Relaxed crystal structures

Rb2FeI4 (P21), relaxed in r2SCAN:
{"group": "P2_1", "cell": {"a": 7.848, "b": 8.374, "c": 10.205, "beta": 109.24}, "sites": [["Rb", "2a", 0.2064, 0, 0.0466], ["Rb", "2a", 0.2681, -0.0038, 0.5715], ["Fe", "2a", 0.2194, 0.5306, 0.7968], ["I", "2a", -0.0211, 0.7673, 0.2583], ["I", "2a", 0.0228, 0.2651, 0.2711], ["I", "2a", 0.3838, 0.5513, 0.0659], ["I", "2a", 0.4103, 0.547, 0.6291]]}

RbFeCl3 (P63/mmc), relaxed in r2SCAN:
{"group": "P6_3/mmc", "cell": {"a": 7.084, "c": 5.946}, "sites": [["Rb", "2d", "1/3", "2/3", 0.75], ["Fe", "2a", 0, 0, 0], ["Cl", "6h", 0.1609, 0.3218, 0.25]]}

RbFe2F6 (Imma), relaxed in r2SCAN:
{"group": "Imma", "cell": {"a": 7.292, "b": 7.384, "c": 10.438}, "sites": [["Rb", "4e", 0, 0.25, 0.6272], ["Fe", "4a", 0, 0, 0], ["Fe", "4c", 0.25, 0.25, 0.25], ["F", "4e", 0, 0.25, 0.9282], ["F", "4e", 0, 0.25, 0.3201], ["F", "16j", 0.196, 0.0542, 0.1242]]}

RbNiFeF6 (Imma), relaxed in r2SCAN:
{"group": "Imma", "cell": {"a": 7.176, "b": 7.353, "c": 10.274}, "sites": [["Rb", "4e", 0, 0.25, 0.6073], ["Fe", "4a", 0, 0, 0], ["Ni", "4c", 0.25, 0.25, 0.25], ["F", "4e", 0, 0.25, 0.9312], ["F", "4e", 0, 0.25, 0.3266], ["F", "16j", 0.1926, 0.0529, 0.123]]}

RbNiFeCl6 (P312), relaxed in r2SCAN:
{"group": "P312", "cell": {"a": 6.22, "c": 7.424}, "sites": [["Rb", "1a", 0, 0, 0], ["Ni", "1d", "1/3", "2/3", 0.5], ["Fe", "1f", "2/3", "1/3", 0.5], ["Cl", "6l", 0.369, 0.0009, 0.3168]]}

RbNiFeF6 (F-43m), relaxed in r2SCAN:
{"group": "F-43m", "cell": {"a": 7.934}, "sites": [["Rb", "4c", 0.25, 0.25, 0.25], ["Fe", "4a", 0, 0, 0], ["Ni", "4b", 0.5, 0.5, 0.5], ["F", "24f", 0.2458, 0, 0]]}

Rb2FeVF6 (I4/mmm), relaxed in r2SCAN:
{"group": "I4/mmm", "cell": {"a": 5.948, "c": 8.172}, "sites": [["Rb", "4d", 0, 0.5, 0.25], ["Fe", "2a", 0, 0, 0], ["V", "2b", 0, 0, 0.5], ["F", "4e", 0, 0, 0.245], ["F", "8h", 0.2531, 0.2531, 0]]}

RbNiFeF6 (P-6m2), relaxed in r2SCAN:
{"group": "P-6m2", "cell": {"a": 5.735, "c": 9.795}, "sites": [["Rb", "1e", "2/3", "1/3", 0], ["Rb", "1d", "1/3", "2/3", 0.5], ["Ni", "2h", "1/3", "2/3", 0.136], ["Fe", "2i", "2/3", "1/3", 0.3528], ["F", "3j", 0.1862, 0.8138, 0], ["F", "3k", 0.8093, 0.1907, 0.5], ["F", "6n", 0.5013, 0.4987, 0.2568]]}

RbFeCl3 (I4132), relaxed in r2SCAN:
{"group": "I4_132", "cell": {"a": 9.956}, "sites": [["Rb", "8b", 0.875, 0.875, 0.875], ["Fe", "8a", 0.125, 0.125, 0.125], ["Cl", "24g", 0.125, 0.1248, 0.3748]]}
